Relaxed structures: Al0.1875Ga0.8125N/AlN on Al0.1875Ga0.8125N(0001)

Each layer is strained to the substrate's lattice, and an alloy is one quasirandom cell.

A superlattice of the two layers (Al30Ga18N48), relaxed in r2SCAN:
96
Lattice="6.334 0 0 -3.167 5.4854 0 0 0 30.1634" pbc="T T T"
N 1.586 0.953 0.681
N 4.748 0.953 0.681
N 0 3.62 0.661
N 3.167 3.616 0.653
Al 0 1.827 1.262
Al 3.167 1.831 1.273
Ga -1.586 4.57 1.278
Ga 1.586 4.57 1.278
N 0 1.829 3.159
N 3.167 1.87 3.18
N -1.618 4.551 3.239
N 1.618 4.551 3.239
Ga 1.584 0.921 3.815
Ga 4.75 0.921 3.815
Al 3.167 3.649 3.825
Ga 0 3.651 3.829
N 3.167 3.654 5.732
N 1.583 0.917 5.778
N 4.751 0.917 5.778
N 0 3.654 5.79
Ga 0 1.826 6.414
Ga 3.167 1.833 6.403
Ga -1.59 4.57 6.401
Ga 1.59 4.57 6.401
N 0 1.825 8.375
N 3.167 1.828 8.364
N -1.586 4.574 8.37
N 1.586 4.574 8.37
Ga 1.586 0.917 9.009
Ga 4.748 0.917 9.009
Ga 0 3.657 8.996
Ga 3.167 3.654 8.999
N 1.586 0.953 10.986
N 4.748 0.953 10.986
N 0 3.619 10.963
N 3.167 3.615 10.958
Al 0 1.826 11.557
Al 3.167 1.829 11.57
Ga -1.586 4.57 11.569
Ga 1.586 4.57 11.569
N 0 1.828 13.455
N 3.167 1.87 13.478
N -1.619 4.551 13.534
N 1.619 4.551 13.534
Ga 1.584 0.92 14.117
Ga 4.75 0.92 14.117
Al 3.167 3.649 14.124
Ga 0 3.65 14.125
N 3.167 3.652 16.033
N 1.583 0.917 16.085
N 4.751 0.917 16.085
N 0 3.652 16.09
Al 0 1.827 16.644
Al 3.167 1.833 16.633
Al -1.589 4.567 16.626
Al 1.589 4.567 16.626
N 0 1.827 18.535
N 3.167 1.831 18.528
N -1.587 4.57 18.524
N 1.587 4.57 18.524
Al 1.584 0.913 19.095
Al 4.75 0.913 19.095
Al 0 3.658 19.092
Al 3.167 3.657 19.098
N 1.584 0.914 20.989
N 4.75 0.914 20.989
N 0 3.658 20.988
N 3.167 3.657 20.991
Al 0 1.829 21.554
Al 3.167 1.828 21.557
Al -1.583 4.571 21.557
Al 1.583 4.571 21.557
N 0 1.829 23.449
N 3.167 1.829 23.451
N -1.583 4.571 23.451
N 1.583 4.571 23.451
Al 1.583 0.915 24.017
Al 4.751 0.915 24.017
Al 0 3.657 24.019
Al 3.167 3.657 24.018
N 1.583 0.915 25.91
N 4.751 0.915 25.91
N 0 3.657 25.914
N 3.167 3.658 25.914
Al 0 1.828 26.479
Al 3.167 1.827 26.476
Al -1.583 4.573 26.48
Al 1.583 4.573 26.48
N 0 1.826 28.372
N 3.167 1.826 28.368
N -1.583 4.575 28.375
N 1.583 4.575 28.375
Al 1.585 0.918 28.944
Al 4.749 0.918 28.944
Al 0 3.656 28.935
Al 3.167 3.654 28.931

A superlattice of the two layers (Al28Ga20N48), relaxed in r2SCAN:
96
Lattice="6.334 0 0 -3.167 5.4854 0 0 0 30.1634" pbc="T T T"
N 0 1.829 0.628
N 3.167 1.869 0.647
N -1.618 4.551 0.646
N 1.618 4.551 0.646
Ga 1.584 0.914 1.264
Ga 4.75 0.914 1.264
Ga 0 3.659 1.265
Al 3.167 3.658 1.258
N 1.584 0.915 3.22
N 4.75 0.915 3.22
N 0 3.658 3.225
N 3.167 3.659 3.165
Ga 0 1.828 3.846
Ga 3.167 1.836 3.835
Ga -1.59 4.57 3.84
Ga 1.59 4.57 3.84
N 0 1.827 5.806
N 3.167 1.83 5.795
N -1.586 4.574 5.805
N 1.586 4.574 5.805
Ga 1.586 0.918 6.439
Ga 4.748 0.918 6.439
Ga 0 3.657 6.428
Ga 3.167 3.655 6.432
N 1.586 0.954 8.413
N 4.748 0.954 8.413
N 0 3.619 8.391
N 3.167 3.615 8.387
Al 0 1.827 8.984
Al 3.167 1.829 8.996
Ga -1.586 4.57 8.996
Ga 1.586 4.57 8.996
N 0 1.828 10.88
N 3.167 1.869 10.901
N -1.618 4.551 10.957
N 1.618 4.551 10.958
Ga 1.585 0.92 11.536
Ga 4.749 0.92 11.536
Al 3.167 3.649 11.542
Ga 0 3.651 11.547
N 3.167 3.652 13.446
N 1.584 0.916 13.497
N 4.75 0.916 13.497
N 0 3.653 13.505
Ga 0 1.826 14.132
Ga 3.167 1.834 14.124
Ga -1.591 4.567 14.119
Ga 1.591 4.567 14.119
N 0 1.827 16.097
N 3.167 1.83 16.092
N -1.587 4.57 16.089
N 1.587 4.57 16.089
Al 1.584 0.913 16.646
Al 4.75 0.913 16.646
Al 0 3.657 16.643
Al 3.167 3.657 16.65
N 1.584 0.913 18.538
N 4.75 0.913 18.538
N 0 3.658 18.536
N 3.167 3.657 18.54
Al 0 1.828 19.1
Al 3.167 1.828 19.103
Al -1.583 4.571 19.103
Al 1.583 4.571 19.103
N 0 1.828 20.99
N 3.167 1.828 20.992
N -1.583 4.571 20.992
N 1.583 4.571 20.992
Al 1.583 0.914 21.555
Al 4.751 0.914 21.555
Al 0 3.656 21.555
Al 3.167 3.657 21.555
N 1.583 0.914 23.445
N 4.751 0.914 23.445
N 0 3.656 23.444
N 3.167 3.657 23.444
Al 0 1.828 24.01
Al 3.167 1.828 24.007
Al -1.583 4.571 24.006
Al 1.583 4.571 24.006
N 0 1.829 25.901
N 3.167 1.828 25.896
N -1.583 4.571 25.895
N 1.583 4.571 25.895
Al 1.585 0.913 26.462
Al 4.749 0.913 26.462
Al 0 3.659 26.461
Al 3.167 3.657 26.457
N 3.167 3.657 28.344
N 1.586 0.913 28.352
N 4.748 0.913 28.352
N 0 3.66 28.352
Al 0 1.829 28.905
Al 3.167 1.832 28.915
Al -1.586 4.57 28.915
Al 1.586 4.57 28.915
